Relaxed structures: P4/nmm LaOCl(001) on Fd-3m Si(100)

4 cells of LaOCl(001) on 5 of Si(100), with [010] along [01-3]; the film is strained by +4.7% and +4.7% in the plane and −5.2% along its normal. The learned potential PET-MAD placed the film on the substrate, for up to three pairs of terminations. DFT then relaxed up to 6 Å on each side of the interface, with the rest of the substrate held and the rest of the film rigid, and the same atoms of each slab alone.

The interface (24 Cl, 10 H, 24 La, 24 O and 85 Si atoms), relaxed in r2SCAN+rVV10:
167
Lattice="3.8403 7.6806 0 -7.6806 3.8403 0 0 0 56" pbc="T T F"
H -1.918 1.659 6.545
H -5.758 5.5 6.545
H -1.918 5.5 6.545
H 1.923 5.5 6.545
H -1.918 9.34 6.545
H -5.766 3.691 7.694
H -1.926 3.691 7.694
H -5.766 7.531 7.694
H -1.926 7.531 7.694
H 1.915 7.531 7.694
Si -1.92 2.223 7.918
Si -5.761 6.063 7.918
Si -1.92 6.063 7.918
Si 1.92 6.063 7.918
Si -1.92 9.904 7.918
Si -0.001 1.895 9.209
Si -3.842 5.736 9.209
Si -0.001 5.736 9.209
Si -3.842 9.576 9.209
Si -0.001 9.576 9.209
Si -3.84 3.818 10.566
Si 0 3.818 10.566
Si -3.84 7.658 10.566
Si 0 7.658 10.566
Si -3.84 11.498 10.566
Si -5.761 3.842 11.922
Si -1.921 3.842 11.922
Si 1.92 3.842 11.922
Si -1.921 7.683 11.922
Si 1.92 7.683 11.922
Si -1.92 1.92 13.276
Si -5.76 5.76 13.276
Si -1.92 5.76 13.276
Si 1.92 5.76 13.276
Si -1.92 9.601 13.276
Si -3.84 1.92 14.634
Si 0 1.92 14.634
Si -3.84 5.76 14.634
Si 0 5.76 14.634
Si -3.84 9.601 14.634
Si 0 0 15.992
Si -3.84 3.84 15.992
Si 0 3.84 15.992
Si -3.84 7.681 15.992
Si 0 7.681 15.992
Si -5.76 3.84 17.35
Si -1.92 3.84 17.35
Si 1.92 3.84 17.35
Si -1.92 7.681 17.35
Si 1.92 7.681 17.35
Si -1.92 1.92 18.707
Si -5.76 5.76 18.707
Si -1.92 5.76 18.707
Si 1.92 5.76 18.707
Si -1.92 9.601 18.707
Si -3.84 1.92 20.065
Si 0 1.92 20.065
Si -3.84 5.76 20.065
Si 0 5.76 20.065
Si -3.84 9.601 20.065
Si 0 0 21.423
Si -3.84 3.84 21.423
Si 0 3.84 21.423
Si -3.84 7.681 21.423
Si 0 7.681 21.423
Si -5.76 3.84 22.781
Si -1.92 3.84 22.781
Si 1.92 3.84 22.781
Si -1.92 7.681 22.781
Si 1.92 7.681 22.781
Si -1.92 1.92 24.139
Si -5.76 5.76 24.139
Si -1.92 5.76 24.139
Si 1.92 5.76 24.139
Si -1.92 9.601 24.139
Si -0.009 1.847 25.455
Si -3.846 1.96 25.504
Si -3.826 5.782 25.549
Si 0 5.833 25.487
Si -3.836 9.531 25.491
Si 0.012 3.825 26.669
Si 3.768 7.591 26.82
Si -3.815 3.858 26.912
Si 0.036 7.766 26.909
Si -3.813 7.683 26.978
Si -1.787 3.736 28.148
Si -5.838 3.817 28.159
Si 1.814 3.943 28.156
Si 1.938 7.667 28.311
Si -1.863 7.812 28.374
Si -1.051 5.712 29.188
Si -6.577 5.801 29.16
Si -1.258 1.908 29.594
Si 1.307 5.738 29.602
Si -1.422 9.817 29.664
Cl -3.311 9.856 31.223
Cl -1.852 4.982 31.289
Cl -5.602 5.965 31.291
Cl 0.1 8.029 31.829
La -0.838 1.415 32.782
La -4.65 3.29 32.77
La 1.077 5.322 32.81
La -2.699 7.249 32.908
O 0.127 3.344 33.833
O -2.704 2.439 33.89
O -6.568 4.292 33.886
O -3.71 5.276 33.895
O 2.131 7.171 33.94
O -4.665 8.154 33.876
O -1.777 9.146 34.022
O -0.834 6.212 34.058
La -5.624 6.217 34.999
La 0.17 8.156 35.043
La -1.785 4.309 35.068
La -3.691 10.097 35.087
Cl -0.811 1.438 36.348
Cl -4.651 3.358 36.348
Cl 1.109 5.279 36.348
Cl -2.731 7.199 36.348
Cl -1.77 4.317 38.081
Cl -5.61 6.238 38.081
Cl 0.15 8.158 38.081
Cl -3.69 10.078 38.081
La -0.814 1.437 39.371
La -4.654 3.358 39.371
La 1.106 5.278 39.371
La -2.734 7.198 39.371
O -2.734 2.397 40.483
O 0.143 3.359 40.479
O -6.574 4.317 40.483
O -3.697 5.279 40.479
O -0.814 6.237 40.483
O 2.064 7.199 40.479
O -4.654 8.158 40.483
O -1.777 9.119 40.479
La -1.774 4.32 41.588
La -5.615 6.24 41.588
La 0.146 8.16 41.588
La -3.695 10.08 41.588
Cl -0.811 1.438 42.879
Cl -4.651 3.358 42.879
Cl 1.109 5.279 42.879
Cl -2.731 7.199 42.879
Cl -1.77 4.317 44.612
Cl -5.61 6.238 44.612
Cl 0.15 8.158 44.612
Cl -3.69 10.078 44.612
La -0.815 1.437 45.93
La -4.656 3.357 45.93
La 1.105 5.277 45.93
La -2.736 7.197 45.93
O -2.73 2.396 47.026
O 0.146 3.357 47.026
O -6.571 4.316 47.026
O -3.695 5.277 47.026
O -0.81 6.237 47.026
O 2.066 7.197 47.026
O -4.65 8.157 47.026
O -1.774 9.117 47.026
La -1.775 4.317 48.131
La -5.615 6.237 48.131
La 0.145 8.157 48.131
La -3.695 10.077 48.131
Cl -0.812 1.435 49.484
Cl -4.652 3.355 49.484
Cl 1.109 5.275 49.484
Cl -2.732 7.195 49.484

The strained slab of P4/nmm LaOCl(001) alone (24 Cl, 24 La and 24 O atoms), relaxed in r2SCAN+rVV10:
72
Lattice="3.8403 7.6806 0 -7.6806 3.8403 0 0 0 32" pbc="T T F"
Cl -1.764 4.318 7.007
Cl -5.604 6.239 7.007
Cl 0.156 8.159 7.007
Cl -3.684 10.079 7.007
La -0.805 1.44 8.353
La -4.645 3.361 8.353
La 1.115 5.281 8.353
La -2.725 7.201 8.353
O -2.724 2.4 9.465
O 0.156 3.36 9.465
O -6.564 4.32 9.465
O -3.684 5.28 9.465
O -0.804 6.24 9.465
O 2.076 7.201 9.465
O -4.644 8.16 9.465
O -1.764 9.121 9.465
La -1.764 4.321 10.573
La -5.605 6.241 10.573
La 0.156 8.161 10.573
La -3.684 10.081 10.573
Cl -0.802 1.439 11.872
Cl -4.643 3.36 11.872
Cl 1.118 5.28 11.872
Cl -2.722 7.2 11.872
Cl -1.761 4.319 13.605
Cl -5.601 6.239 13.605
Cl 0.159 8.159 13.605
Cl -3.681 10.079 13.605
La -0.805 1.438 14.895
La -4.645 3.359 14.895
La 1.115 5.279 14.895
La -2.725 7.199 14.895
O -2.725 2.398 16.006
O 0.152 3.36 16.003
O -6.565 4.318 16.006
O -3.688 5.28 16.003
O -0.805 6.239 16.006
O 2.073 7.2 16.003
O -4.645 8.159 16.006
O -1.768 9.12 16.003
La -1.766 4.321 17.112
La -5.606 6.241 17.112
La 0.155 8.161 17.112
La -3.686 10.082 17.112
Cl -0.802 1.439 18.403
Cl -4.643 3.36 18.403
Cl 1.118 5.28 18.403
Cl -2.722 7.2 18.403
Cl -1.761 4.319 20.136
Cl -5.601 6.239 20.136
Cl 0.159 8.159 20.136
Cl -3.681 10.079 20.136
La -0.806 1.438 21.454
La -4.647 3.358 21.454
La 1.114 5.278 21.454
La -2.727 7.198 21.454
O 0.155 3.358 22.549
O -3.686 5.278 22.549
O 2.075 7.198 22.549
O -1.766 9.119 22.549
O -2.721 2.397 22.55
O -6.562 4.317 22.55
O -0.801 6.238 22.55
O -4.642 8.158 22.55
La -1.766 4.318 23.654
La -5.606 6.238 23.654
La 0.154 8.158 23.654
La -3.686 10.078 23.654
Cl -0.803 1.436 25.008
Cl -4.643 3.356 25.008
Cl 1.117 5.276 25.008
Cl -2.723 7.196 25.008
